Relaxed structures from a DFT study of a vacancy on an outer site of S in free-standing monolayer TiS3

They can include metastable forms and reference structures, such as a clean host or a free molecule. Learned potentials proposed many of the starting structures, and made any amorphous part.

A slab (S143Ti48, charge +2), relaxed in r2SCAN+rVV10:
191
Lattice="20.407 0 0 0 20.027 0 0 0 22" pbc="T T F"
S 0 1.521 7.92
S 3.427 1.524 7.946
S 16.979 1.524 7.945
S 0.001 18.517 7.937
S 6.819 1.513 7.993
S 10.203 1.493 8.018
S 13.588 1.513 7.992
S 6.818 3.545 8.015
S 10.204 3.527 8.017
S 13.591 3.545 8.015
S 0.001 3.554 7.959
S 3.421 3.556 7.993
S 16.988 3.556 7.993
S 6.794 6.499 8.048
S 10.203 6.494 8.046
S 13.613 6.499 8.048
S 10.204 8.526 8.046
S 10.203 11.483 8.045
S 6.795 13.512 8.045
S 10.204 13.515 8.043
S 13.613 13.512 8.044
S 0 16.482 7.962
S 3.421 16.47 7.988
S 6.818 16.467 8.013
S 10.203 16.485 8.014
S 13.589 16.467 8.014
S 16.986 16.47 7.988
S 3.429 18.504 7.953
S 6.819 18.5 7.99
S 10.204 18.519 8.014
S 13.59 18.5 7.989
S 16.98 18.504 7.953
S 0 6.503 8.058
S 3.392 6.504 8.052
S 17.015 6.505 8.052
S 0 8.534 8.07
S 3.394 8.535 8.067
S 6.795 8.529 8.054
S 13.612 8.529 8.054
S 17.013 8.535 8.068
S 0 11.489 8.067
S 3.393 11.485 8.063
S 6.794 11.481 8.053
S 13.612 11.481 8.053
S 17.014 11.485 8.063
S 0.001 13.52 8.06
S 3.394 13.515 8.054
S 17.014 13.516 8.054
Ti 1.7 2.517 9.438
Ti 18.707 2.517 9.438
Ti 1.714 17.516 9.429
Ti 18.693 17.517 9.429
Ti 5.115 2.523 9.485
Ti 8.512 2.514 9.516
Ti 11.895 2.514 9.516
Ti 15.292 2.523 9.485
Ti 8.501 7.51 9.543
Ti 11.906 7.51 9.543
Ti 8.502 12.5 9.541
Ti 11.905 12.5 9.541
Ti 5.125 17.492 9.486
Ti 8.514 17.498 9.513
Ti 11.893 17.498 9.513
Ti 15.283 17.492 9.486
Ti 1.697 7.509 9.563
Ti 5.095 7.51 9.553
Ti 15.312 7.51 9.553
Ti 18.711 7.509 9.563
Ti 1.698 12.51 9.561
Ti 5.097 12.504 9.551
Ti 15.31 12.504 9.551
Ti 18.71 12.51 9.561
S 1.778 0.004 10.244
S 18.63 0.004 10.244
S 5.198 20.02 10.288
S 15.21 20.02 10.288
S 1.7 4.976 10.421
S 5.098 4.986 10.429
S 8.504 4.997 10.431
S 11.903 4.997 10.431
S 15.31 4.986 10.429
S 18.707 4.976 10.421
S 8.5 10.006 10.447
S 11.907 10.006 10.447
S 1.7 15.043 10.42
S 5.101 15.028 10.425
S 8.505 15.015 10.427
S 11.902 15.015 10.427
S 15.307 15.028 10.425
S 18.708 15.043 10.419
S 8.507 20.018 10.396
S 11.9 20.018 10.396
S 1.696 10.011 10.467
S 5.094 10.009 10.457
S 15.313 10.009 10.457
S 18.711 10.011 10.467
S 0 2.439 11.214
S 0 17.553 11.231
S 3.372 2.454 11.263
S 6.796 2.486 11.279
S 10.204 2.487 11.294
S 13.611 2.486 11.279
S 17.036 2.454 11.262
S 0 7.481 11.34
S 3.395 7.488 11.332
S 6.8 7.498 11.318
S 10.204 7.501 11.314
S 13.607 7.498 11.317
S 17.012 7.488 11.331
S 0 12.542 11.341
S 3.395 12.532 11.33
S 6.801 12.516 11.316
S 10.204 12.511 11.313
S 13.606 12.516 11.316
S 17.012 12.532 11.33
S 6.798 17.522 11.279
S 10.204 17.522 11.293
S 13.609 17.523 11.279
S 3.37 17.552 11.259
S 17.038 17.552 11.259
Ti 0.001 19.932 11.802
Ti 3.58 20.005 11.922
Ti 16.829 20.005 11.922
Ti 0 4.945 12.196
Ti 3.396 4.972 12.203
Ti 6.802 4.999 12.2
Ti 10.204 5.006 12.203
Ti 13.605 4.999 12.2
Ti 17.012 4.972 12.203
Ti 0 10.008 12.239
Ti 3.4 10.008 12.232
Ti 6.802 10.006 12.221
Ti 10.203 10.005 12.216
Ti 13.605 10.006 12.221
Ti 17.007 10.008 12.232
Ti 3.404 15.04 12.196
Ti 6.806 15.013 12.198
Ti 10.204 15.006 12.201
Ti 13.601 15.013 12.198
Ti 17.003 15.041 12.196
Ti 0 15.053 12.196
Ti 6.846 20.018 12.166
Ti 10.204 20.019 12.186
Ti 13.562 20.018 12.166
S 5 1.003 13.59
S 15.407 1.003 13.59
S 1.705 16.153 13.629
S 18.7 16.153 13.629
S 5.013 18.999 13.595
S 15.396 18.999 13.595
S 1.594 0.479 13.703
S 18.812 0.479 13.702
S 8.484 1.011 13.676
S 11.922 1.011 13.676
S 1.699 3.88 13.659
S 18.708 3.88 13.659
S 5.109 3.966 13.701
S 8.505 3.979 13.694
S 11.902 3.979 13.694
S 15.298 3.966 13.701
S 1.693 5.918 13.723
S 18.714 5.918 13.723
S 5.091 5.998 13.694
S 8.498 6.011 13.703
S 11.91 6.011 13.702
S 15.317 5.998 13.694
S 1.703 8.997 13.737
S 5.106 8.99 13.721
S 8.504 8.99 13.715
S 11.903 8.99 13.715
S 15.301 8.99 13.721
S 18.704 8.997 13.737
S 1.702 11.032 13.724
S 5.105 11.022 13.725
S 8.504 11.022 13.715
S 11.902 11.022 13.714
S 15.302 11.022 13.725
S 18.705 11.033 13.724
S 5.095 14.012 13.686
S 8.5 14 13.701
S 11.909 14 13.701
S 15.314 14.012 13.687
S 1.697 14.118 13.749
S 18.712 14.119 13.749
S 5.107 16.044 13.701
S 8.504 16.032 13.693
S 11.901 16.033 13.692
S 15.298 16.044 13.7
S 8.491 19 13.677
S 11.919 19 13.677
S -0.001 19.231 14.08

A slab (S143Ti48, charge +2), relaxed in r2SCAN+rVV10:
191
Lattice="20.407 0 0 0 20.027 0 0 0 22" pbc="T T F"
S 3.412 1.489 8.115
S 6.814 1.492 8.139
S 16.994 1.491 8.139
S 20.396 1.488 8.116
S 3.407 3.522 8.145
S 20.4 3.521 8.144
S 3.408 16.489 8.141
S 20.4 16.486 8.144
S 3.412 18.521 8.119
S 6.813 18.516 8.138
S 16.994 18.515 8.137
S 20.397 18.519 8.115
S 10.207 1.482 8.159
S 13.601 1.482 8.159
S 6.809 3.524 8.154
S 10.206 3.514 8.159
S 13.6 3.514 8.159
S 16.997 3.522 8.153
S 0.003 6.488 8.182
S 3.398 6.489 8.181
S 6.795 6.489 8.181
S 10.2 6.488 8.176
S 13.607 6.488 8.175
S 17.013 6.488 8.181
S 0.004 8.519 8.195
S 3.397 8.521 8.196
S 6.793 8.521 8.186
S 10.2 8.52 8.176
S 13.608 8.52 8.177
S 17.014 8.52 8.186
S 0.004 11.488 8.195
S 3.397 11.489 8.193
S 6.794 11.487 8.186
S 10.201 11.488 8.176
S 13.608 11.488 8.176
S 17.015 11.486 8.187
S 0.003 13.519 8.182
S 3.398 13.521 8.184
S 6.795 13.519 8.18
S 10.201 13.52 8.175
S 13.608 13.52 8.175
S 17.013 13.518 8.179
S 6.811 16.484 8.154
S 10.207 16.494 8.159
S 13.601 16.494 8.159
S 16.998 16.483 8.154
S 10.207 18.526 8.158
S 13.601 18.526 8.159
Ti 1.7 2.483 9.612
Ti 5.106 2.49 9.632
Ti 18.701 2.489 9.632
Ti 1.7 17.525 9.612
Ti 5.106 17.518 9.632
Ti 18.701 17.517 9.632
Ti 8.506 2.498 9.652
Ti 11.903 2.497 9.658
Ti 15.301 2.498 9.651
Ti 1.7 7.495 9.688
Ti 5.095 7.497 9.685
Ti 8.499 7.502 9.673
Ti 11.904 7.503 9.67
Ti 15.308 7.502 9.673
Ti 18.712 7.497 9.685
Ti 1.701 12.513 9.688
Ti 5.096 12.511 9.685
Ti 8.5 12.506 9.673
Ti 11.904 12.505 9.67
Ti 15.309 12.505 9.673
Ti 18.713 12.511 9.685
Ti 8.506 17.51 9.651
Ti 11.904 17.511 9.658
Ti 15.301 17.509 9.651
S 1.7 20.018 10.468
S 5.154 20.017 10.489
S 18.655 20.016 10.489
S 1.7 4.98 10.569
S 5.096 4.986 10.571
S 8.503 4.997 10.57
S 11.904 4.998 10.571
S 15.305 4.997 10.57
S 18.712 4.985 10.571
S 1.701 10.004 10.596
S 5.096 10.004 10.593
S 8.5 10.004 10.583
S 11.904 10.004 10.579
S 15.309 10.004 10.583
S 18.712 10.004 10.593
S 1.701 15.028 10.569
S 5.096 15.023 10.571
S 8.503 15.011 10.57
S 11.904 15.01 10.57
S 15.305 15.011 10.569
S 18.712 15.022 10.57
S 8.515 20.018 10.554
S 11.904 20.017 10.566
S 15.293 20.017 10.553
S 0.017 2.459 11.403
S 3.384 2.46 11.403
S 6.795 2.49 11.409
S 10.201 2.494 11.422
S 13.606 2.494 11.422
S 17.013 2.49 11.409
S 6.801 7.497 11.443
S 10.203 7.501 11.436
S 13.605 7.5 11.436
S 17.007 7.497 11.442
S 6.801 12.511 11.443
S 10.204 12.507 11.436
S 13.605 12.507 11.436
S 17.007 12.511 11.442
S 0.017 17.549 11.402
S 3.385 17.548 11.402
S 6.796 17.518 11.409
S 10.202 17.514 11.422
S 13.607 17.514 11.422
S 17.013 17.518 11.408
S 0.006 7.485 11.455
S 3.395 7.484 11.455
S 0.006 12.523 11.455
S 3.396 12.523 11.455
Ti 3.411 20.018 12.231
Ti 20.397 20.018 12.232
Ti 0.006 4.951 12.342
Ti 3.394 4.951 12.342
Ti 6.798 4.986 12.334
Ti 10.202 4.996 12.336
Ti 13.605 4.996 12.336
Ti 17.009 4.985 12.334
Ti 10.203 10.004 12.345
Ti 13.605 10.004 12.345
Ti 6.799 15.023 12.333
Ti 10.203 15.012 12.336
Ti 13.606 15.011 12.336
Ti 17.01 15.022 12.333
Ti 0.007 15.057 12.341
Ti 3.395 15.058 12.342
Ti 6.788 20.018 12.3
Ti 10.198 20.018 12.326
Ti 13.61 20.017 12.327
Ti 17.02 20.017 12.299
Ti 0.002 10.004 12.36
Ti 3.4 10.004 12.36
Ti 6.801 10.004 12.352
Ti 17.007 10.004 12.352
S 5.051 1.004 13.775
S 8.481 1.006 13.812
S 11.904 1.006 13.824
S 15.328 1.005 13.811
S 18.757 1.003 13.775
S 1.7 3.854 13.784
S 5.11 3.96 13.841
S 8.506 3.973 13.827
S 11.903 3.977 13.829
S 15.301 3.972 13.827
S 18.697 3.959 13.84
S 5.091 5.991 13.823
S 8.495 6.005 13.833
S 11.904 6.009 13.834
S 15.312 6.004 13.833
S 18.716 5.991 13.824
S 8.505 8.988 13.844
S 11.904 8.988 13.84
S 15.303 8.988 13.844
S 8.505 11.02 13.844
S 11.904 11.02 13.841
S 15.303 11.02 13.844
S 5.093 14.018 13.824
S 8.496 14.004 13.833
S 11.905 13.998 13.834
S 15.313 14.003 13.833
S 18.717 14.017 13.823
S 5.111 16.05 13.84
S 8.506 16.035 13.827
S 11.904 16.03 13.829
S 15.302 16.035 13.827
S 18.697 16.049 13.84
S 1.7 16.154 13.784
S 5.051 19.006 13.775
S 8.481 19.002 13.811
S 11.904 19.001 13.823
S 15.328 19.002 13.811
S 18.756 19.005 13.775
S 1.701 20.014 13.778
S 1.7 5.892 13.885
S 1.701 8.986 13.854
S 5.104 8.988 13.852
S 18.704 8.987 13.852
S 1.701 11.022 13.854
S 5.104 11.021 13.852
S 18.704 11.02 13.852
S 1.701 14.116 13.885

A slab (S143Ti48), relaxed in r2SCAN+rVV10:
191
Lattice="20.407 0 0 0 20.027 0 0 0 22" pbc="T T F"
S 3.412 1.488 8.117
S 6.813 1.491 8.14
S 16.996 1.491 8.14
S 20.397 1.488 8.117
S 3.408 3.523 8.14
S 20.4 3.523 8.14
S 3.408 16.487 8.14
S 20.4 16.487 8.14
S 3.412 18.522 8.118
S 6.812 18.519 8.14
S 16.996 18.519 8.14
S 20.397 18.522 8.117
S 10.207 1.481 8.159
S 13.602 1.481 8.159
S 6.812 3.525 8.154
S 10.208 3.516 8.16
S 13.601 3.516 8.16
S 16.997 3.525 8.154
S 0.004 6.488 8.184
S 3.398 6.488 8.183
S 6.794 6.489 8.18
S 10.201 6.487 8.174
S 13.608 6.487 8.174
S 17.015 6.489 8.18
S 0.004 8.522 8.192
S 3.398 8.522 8.192
S 6.794 8.523 8.185
S 10.201 8.522 8.175
S 13.608 8.521 8.175
S 17.015 8.523 8.185
S 0.004 11.488 8.192
S 3.398 11.488 8.192
S 6.794 11.487 8.185
S 10.201 11.488 8.175
S 13.608 11.488 8.175
S 17.014 11.487 8.185
S 0.004 13.522 8.184
S 3.398 13.522 8.184
S 6.794 13.521 8.18
S 10.2 13.522 8.174
S 13.608 13.522 8.174
S 17.015 13.521 8.18
S 6.811 16.484 8.154
S 10.208 16.494 8.16
S 13.601 16.494 8.16
S 16.997 16.484 8.154
S 10.207 18.529 8.159
S 13.602 18.529 8.159
Ti 1.701 2.485 9.614
Ti 5.106 2.493 9.637
Ti 18.702 2.493 9.637
Ti 1.701 17.524 9.615
Ti 5.106 17.517 9.637
Ti 18.702 17.517 9.637
Ti 8.507 2.498 9.656
Ti 11.904 2.496 9.663
Ti 15.302 2.498 9.656
Ti 1.701 7.498 9.691
Ti 5.095 7.499 9.689
Ti 8.499 7.503 9.676
Ti 11.904 7.503 9.673
Ti 15.309 7.503 9.676
Ti 18.714 7.499 9.689
Ti 1.701 12.512 9.691
Ti 5.095 12.511 9.689
Ti 8.499 12.507 9.676
Ti 11.904 12.507 9.673
Ti 15.309 12.507 9.676
Ti 18.714 12.511 9.689
Ti 8.507 17.511 9.656
Ti 11.904 17.514 9.663
Ti 15.302 17.512 9.656
S 1.7 20.019 10.46
S 5.152 20.018 10.484
S 8.514 20.018 10.545
S 15.294 20.018 10.546
S 18.656 20.018 10.484
S 1.701 4.982 10.559
S 5.096 4.986 10.562
S 8.502 4.997 10.561
S 11.904 4.998 10.561
S 15.306 4.997 10.561
S 18.713 4.986 10.562
S 1.701 10.005 10.587
S 5.096 10.005 10.583
S 8.499 10.005 10.573
S 11.904 10.005 10.569
S 15.309 10.005 10.573
S 18.713 10.005 10.583
S 1.701 15.028 10.56
S 5.096 15.024 10.562
S 8.502 15.012 10.561
S 11.904 15.012 10.561
S 15.306 15.012 10.561
S 18.713 15.024 10.562
S 11.904 20.018 10.557
S 0.019 2.461 11.408
S 3.383 2.461 11.408
S 6.795 2.491 11.414
S 10.202 2.494 11.428
S 13.607 2.494 11.428
S 17.014 2.49 11.415
S 6.801 7.497 11.447
S 10.203 7.501 11.44
S 13.605 7.501 11.44
S 17.008 7.497 11.447
S 6.801 12.513 11.447
S 10.203 12.509 11.44
S 13.605 12.509 11.44
S 17.008 12.513 11.447
S 0.019 17.549 11.408
S 3.383 17.549 11.408
S 6.795 17.519 11.414
S 10.202 17.515 11.428
S 13.607 17.515 11.428
S 17.014 17.519 11.415
S 0.006 7.487 11.461
S 3.395 7.487 11.461
S 0.006 12.523 11.461
S 3.395 12.523 11.461
Ti 3.414 20.019 12.225
Ti 20.395 20.019 12.225
Ti 0.007 4.955 12.334
Ti 3.395 4.955 12.334
Ti 6.799 4.987 12.326
Ti 10.203 4.996 12.328
Ti 13.606 4.996 12.328
Ti 17.01 4.987 12.326
Ti 6.801 10.005 12.344
Ti 10.203 10.005 12.336
Ti 13.605 10.005 12.336
Ti 17.008 10.005 12.344
Ti 6.799 15.023 12.326
Ti 10.203 15.013 12.328
Ti 13.606 15.013 12.328
Ti 17.01 15.023 12.326
Ti 0.007 15.055 12.334
Ti 3.395 15.055 12.334
Ti 6.79 20.018 12.294
Ti 10.199 20.018 12.321
Ti 13.61 20.018 12.321
Ti 17.019 20.018 12.294
Ti 0.002 10.005 12.353
Ti 3.4 10.005 12.353
S 5.052 1.005 13.772
S 8.482 1.008 13.81
S 11.904 1.008 13.822
S 15.327 1.008 13.81
S 18.755 1.005 13.773
S 1.701 3.856 13.779
S 5.109 3.96 13.838
S 8.506 3.972 13.825
S 11.904 3.977 13.826
S 15.303 3.972 13.825
S 18.7 3.96 13.838
S 5.094 5.994 13.819
S 8.497 6.007 13.828
S 11.904 6.011 13.83
S 15.312 6.007 13.829
S 18.715 5.994 13.819
S 5.105 8.988 13.849
S 8.506 8.987 13.839
S 11.904 8.987 13.836
S 15.303 8.987 13.84
S 18.704 8.987 13.849
S 5.105 11.023 13.848
S 8.506 11.022 13.84
S 11.904 11.022 13.836
S 15.303 11.022 13.84
S 18.704 11.022 13.849
S 5.094 14.016 13.82
S 8.497 14.003 13.828
S 11.904 13.998 13.83
S 15.312 14.003 13.829
S 18.715 14.015 13.819
S 8.506 16.037 13.825
S 11.904 16.032 13.827
S 15.302 16.037 13.825
S 18.699 16.05 13.838
S 5.109 16.05 13.837
S 1.701 16.154 13.779
S 5.052 19.005 13.773
S 8.482 19.002 13.81
S 11.905 19.001 13.822
S 15.327 19.002 13.81
S 18.756 19.004 13.773
S 1.7 20.019 13.778
S 1.701 5.897 13.883
S 1.701 8.986 13.851
S 1.701 11.024 13.851
S 1.701 14.114 13.883

A slab (S143Ti48, charge +1, net moment 1 μB), relaxed in r2SCAN+rVV10:
191
Lattice="20.407 0 0 0 20.027 0 0 0 22" pbc="T T F"
S 3.412 1.489 8.117
S 6.813 1.493 8.14
S 16.996 1.491 8.14
S 20.397 1.488 8.118
S 3.408 3.523 8.144
S 20.4 3.522 8.142
S 3.408 16.488 8.141
S 20.4 16.486 8.143
S 3.412 18.522 8.118
S 6.813 18.518 8.14
S 16.995 18.517 8.138
S 20.397 18.52 8.116
S 10.207 1.482 8.16
S 13.601 1.482 8.159
S 6.811 3.526 8.155
S 10.208 3.516 8.161
S 13.601 3.516 8.161
S 16.997 3.524 8.154
S 0.004 6.488 8.184
S 3.398 6.489 8.183
S 6.795 6.49 8.181
S 10.201 6.489 8.176
S 13.608 6.489 8.175
S 17.014 6.489 8.181
S 0.004 8.521 8.195
S 3.398 8.522 8.196
S 6.794 8.523 8.187
S 10.201 8.522 8.177
S 13.608 8.521 8.177
S 17.015 8.521 8.187
S 0.004 11.487 8.195
S 3.398 11.489 8.194
S 6.794 11.488 8.187
S 10.2 11.489 8.177
S 13.607 11.488 8.177
S 17.014 11.487 8.187
S 0.004 13.52 8.183
S 3.398 13.522 8.185
S 6.795 13.521 8.181
S 10.201 13.522 8.175
S 13.609 13.521 8.176
S 17.014 13.519 8.18
S 6.811 16.485 8.155
S 10.207 16.494 8.161
S 13.6 16.494 8.16
S 16.997 16.484 8.154
S 10.207 18.528 8.159
S 13.601 18.528 8.159
Ti 1.701 2.484 9.613
Ti 5.106 2.492 9.635
Ti 18.702 2.491 9.635
Ti 1.7 17.525 9.613
Ti 5.106 17.518 9.635
Ti 18.702 17.517 9.634
Ti 8.507 2.499 9.655
Ti 11.904 2.497 9.661
Ti 15.302 2.498 9.654
Ti 1.701 7.497 9.691
Ti 5.096 7.499 9.688
Ti 8.5 7.504 9.676
Ti 11.904 7.504 9.673
Ti 15.309 7.503 9.676
Ti 18.714 7.498 9.688
Ti 1.701 12.512 9.691
Ti 5.095 12.511 9.688
Ti 8.5 12.507 9.676
Ti 11.904 12.506 9.672
Ti 15.309 12.506 9.676
Ti 18.713 12.51 9.688
Ti 8.506 17.512 9.654
Ti 11.904 17.513 9.661
Ti 15.301 17.51 9.654
S 1.7 20.019 10.464
S 5.153 20.018 10.487
S 15.293 20.018 10.549
S 18.655 20.017 10.486
S 1.701 4.981 10.565
S 5.096 4.987 10.568
S 8.503 4.998 10.566
S 11.904 4.999 10.567
S 15.306 4.997 10.566
S 18.713 4.986 10.567
S 1.701 10.005 10.593
S 5.096 10.005 10.589
S 8.5 10.005 10.579
S 11.904 10.005 10.575
S 15.309 10.004 10.579
S 18.713 10.004 10.589
S 1.701 15.029 10.565
S 5.096 15.024 10.568
S 8.503 15.013 10.566
S 11.904 15.012 10.566
S 15.306 15.012 10.565
S 18.712 15.023 10.567
S 8.515 20.019 10.55
S 11.904 20.019 10.562
S 0.019 2.46 11.406
S 3.383 2.461 11.406
S 6.795 2.491 11.412
S 10.202 2.495 11.426
S 13.607 2.494 11.425
S 17.014 2.49 11.412
S 6.801 7.498 11.446
S 10.204 7.502 11.439
S 13.605 7.501 11.439
S 17.008 7.497 11.445
S 6.801 12.513 11.446
S 10.204 12.509 11.439
S 13.605 12.508 11.439
S 17.008 12.512 11.445
S 0.018 17.549 11.405
S 3.383 17.549 11.405
S 6.795 17.52 11.412
S 10.202 17.516 11.425
S 13.607 17.515 11.425
S 17.014 17.518 11.411
S 0.006 7.486 11.459
S 3.396 7.486 11.459
S 0.006 12.523 11.459
S 3.395 12.524 11.459
Ti 3.413 20.019 12.227
Ti 20.396 20.018 12.228
Ti 0.007 4.952 12.339
Ti 3.395 4.953 12.339
Ti 6.799 4.987 12.331
Ti 10.203 4.997 12.333
Ti 13.606 4.996 12.332
Ti 17.01 4.986 12.33
Ti 6.801 10.006 12.349
Ti 10.204 10.005 12.342
Ti 13.605 10.005 12.342
Ti 17.008 10.004 12.349
Ti 6.799 15.024 12.331
Ti 10.203 15.014 12.333
Ti 13.606 15.013 12.332
Ti 17.01 15.023 12.33
Ti 0.007 15.057 12.338
Ti 3.395 15.057 12.339
Ti 6.789 20.019 12.297
Ti 10.199 20.019 12.324
Ti 13.611 20.018 12.324
Ti 17.02 20.018 12.296
Ti 0.002 10.004 12.357
Ti 3.4 10.005 12.358
S 5.05 1.005 13.773
S 8.481 1.008 13.811
S 11.905 1.008 13.823
S 15.328 1.007 13.81
S 18.757 1.004 13.773
S 1.701 3.856 13.782
S 5.11 3.96 13.839
S 8.506 3.974 13.827
S 11.904 3.978 13.828
S 15.302 3.972 13.826
S 18.699 3.959 13.838
S 5.093 5.993 13.822
S 8.496 6.007 13.831
S 11.905 6.011 13.833
S 15.313 6.005 13.831
S 18.716 5.992 13.823
S 8.506 8.989 13.843
S 11.904 8.988 13.839
S 15.303 8.988 13.842
S 8.506 11.022 13.842
S 11.905 11.022 13.839
S 15.303 11.021 13.842
S 5.093 14.018 13.823
S 8.497 14.005 13.831
S 11.905 13.999 13.832
S 15.313 14.004 13.831
S 18.717 14.017 13.822
S 8.506 16.038 13.826
S 11.904 16.032 13.828
S 15.302 16.037 13.826
S 18.698 16.05 13.838
S 5.11 16.051 13.839
S 1.7 16.154 13.782
S 5.052 19.006 13.773
S 8.481 19.003 13.811
S 11.904 19.002 13.822
S 15.328 19.002 13.81
S 18.756 19.005 13.773
S 1.7 20.013 13.777
S 1.701 5.895 13.884
S 1.701 8.986 13.853
S 5.105 8.989 13.851
S 18.704 8.987 13.851
S 1.701 11.024 13.854
S 5.105 11.023 13.851
S 18.704 11.021 13.851
S 1.701 14.115 13.884

A slab (S143Ti48), relaxed in HSE06:
191
Lattice="20.373 0 0 0 20.0266 0 0 0 22" pbc="T T F"
S 3.406 1.492 8.138
S 20.363 1.492 8.138
S 3.406 18.517 8.139
S 20.363 18.516 8.138
S 6.801 1.496 8.161
S 10.19 1.486 8.18
S 13.579 1.486 8.18
S 16.968 1.496 8.161
S 3.403 3.517 8.161
S 6.8 3.52 8.176
S 10.19 3.511 8.182
S 13.578 3.511 8.181
S 16.969 3.521 8.175
S 20.366 3.517 8.162
S 0.003 6.492 8.204
S 3.393 6.492 8.204
S 6.783 6.493 8.201
S 10.184 6.492 8.196
S 13.585 6.492 8.196
S 16.985 6.493 8.201
S 0.003 8.517 8.212
S 3.393 8.517 8.212
S 6.783 8.517 8.206
S 10.184 8.517 8.198
S 13.585 8.517 8.197
S 16.985 8.517 8.206
S 0.003 11.492 8.211
S 3.393 11.492 8.211
S 6.783 11.491 8.206
S 10.184 11.492 8.197
S 13.585 11.492 8.197
S 16.985 11.491 8.206
S 0.003 13.516 8.204
S 3.392 13.516 8.204
S 6.783 13.516 8.201
S 10.183 13.517 8.195
S 13.585 13.517 8.195
S 16.985 13.516 8.2
S 3.403 16.491 8.161
S 6.8 16.488 8.175
S 10.191 16.498 8.181
S 13.578 16.498 8.181
S 16.969 16.488 8.174
S 20.366 16.491 8.161
S 6.8 18.513 8.16
S 10.19 18.523 8.18
S 13.579 18.523 8.179
S 16.968 18.513 8.16
Ti 1.698 2.485 9.622
Ti 5.098 2.492 9.645
Ti 18.67 2.492 9.644
Ti 1.697 17.523 9.622
Ti 5.097 17.516 9.645
Ti 18.671 17.516 9.643
Ti 8.492 2.498 9.664
Ti 11.884 2.496 9.67
Ti 15.276 2.498 9.663
Ti 1.698 7.498 9.696
Ti 5.087 7.499 9.695
Ti 8.485 7.502 9.684
Ti 11.884 7.503 9.681
Ti 15.283 7.502 9.684
Ti 18.682 7.499 9.695
Ti 1.698 12.51 9.696
Ti 5.087 12.51 9.695
Ti 8.485 12.507 9.684
Ti 11.884 12.506 9.681
Ti 15.283 12.507 9.684
Ti 18.682 12.51 9.694
Ti 8.492 17.511 9.663
Ti 11.884 17.513 9.67
Ti 15.276 17.511 9.663
S 1.698 20.018 10.469
S 5.143 20.017 10.491
S 18.625 20.017 10.49
S 1.698 4.982 10.567
S 5.087 4.985 10.57
S 8.488 4.996 10.57
S 11.884 4.998 10.57
S 15.281 4.997 10.569
S 18.681 4.985 10.57
S 1.698 10.004 10.593
S 5.088 10.004 10.59
S 8.485 10.004 10.582
S 11.884 10.004 10.578
S 15.284 10.004 10.582
S 18.681 10.004 10.59
S 1.698 15.026 10.566
S 5.087 15.023 10.57
S 8.488 15.012 10.569
S 11.884 15.011 10.57
S 15.28 15.012 10.569
S 18.681 15.023 10.57
S 8.499 20.018 10.554
S 11.884 20.018 10.564
S 15.269 20.018 10.553
S 0.019 2.463 11.403
S 3.376 2.463 11.403
S 6.784 2.489 11.411
S 10.185 2.494 11.425
S 13.584 2.494 11.424
S 16.985 2.49 11.41
S 6.789 7.496 11.443
S 10.186 7.5 11.438
S 13.583 7.5 11.437
S 16.979 7.496 11.443
S 6.789 12.513 11.443
S 10.186 12.509 11.437
S 13.583 12.509 11.437
S 16.979 12.513 11.443
S 0.019 17.546 11.402
S 3.377 17.545 11.403
S 6.784 17.52 11.411
S 10.185 17.515 11.424
S 13.584 17.515 11.424
S 16.985 17.519 11.41
S 0.006 7.488 11.455
S 3.39 7.488 11.455
S 0.006 12.521 11.455
S 3.39 12.521 11.455
Ti 3.41 20.018 12.22
Ti 20.359 20.018 12.22
Ti 0.007 4.957 12.33
Ti 3.389 4.957 12.33
Ti 6.787 4.985 12.324
Ti 10.186 4.995 12.326
Ti 13.583 4.995 12.326
Ti 16.982 4.985 12.323
Ti 0.002 10.004 12.348
Ti 3.394 10.004 12.348
Ti 6.789 10.004 12.341
Ti 10.186 10.004 12.334
Ti 13.582 10.005 12.334
Ti 16.979 10.005 12.34
Ti 6.787 15.024 12.324
Ti 10.186 15.014 12.326
Ti 13.583 15.014 12.325
Ti 16.981 15.024 12.323
Ti 0.007 15.052 12.33
Ti 3.389 15.052 12.33
Ti 6.78 20.018 12.293
Ti 10.182 20.018 12.317
Ti 13.587 20.018 12.317
Ti 16.99 20.018 12.291
S 5.044 1.001 13.754
S 8.469 1.003 13.793
S 11.885 1.003 13.804
S 15.301 1.003 13.793
S 18.724 1.001 13.753
S 1.697 3.87 13.764
S 5.098 3.963 13.82
S 8.491 3.976 13.809
S 11.884 3.981 13.81
S 15.278 3.976 13.808
S 18.67 3.963 13.819
S 5.085 5.988 13.803
S 8.482 6.001 13.812
S 11.884 6.006 13.813
S 15.287 6.001 13.812
S 18.684 5.988 13.803
S 1.698 8.99 13.833
S 5.095 8.992 13.831
S 8.491 8.992 13.823
S 11.884 8.992 13.82
S 15.278 8.992 13.823
S 18.673 8.992 13.831
S 1.698 11.019 13.833
S 5.095 11.017 13.831
S 8.491 11.017 13.823
S 11.884 11.017 13.82
S 15.278 11.017 13.823
S 18.673 11.017 13.83
S 5.085 14.022 13.804
S 8.482 14.008 13.811
S 11.884 14.003 13.813
S 15.287 14.008 13.811
S 18.684 14.022 13.803
S 5.098 16.046 13.819
S 8.491 16.033 13.809
S 11.884 16.028 13.81
S 15.278 16.033 13.808
S 18.67 16.047 13.819
S 1.698 16.14 13.764
S 5.044 19.01 13.755
S 8.469 19.006 13.793
S 11.885 19.005 13.804
S 15.301 19.006 13.792
S 18.724 19.009 13.754
S 1.697 20.018 13.768
S 1.698 5.9 13.862
S 1.698 14.11 13.862
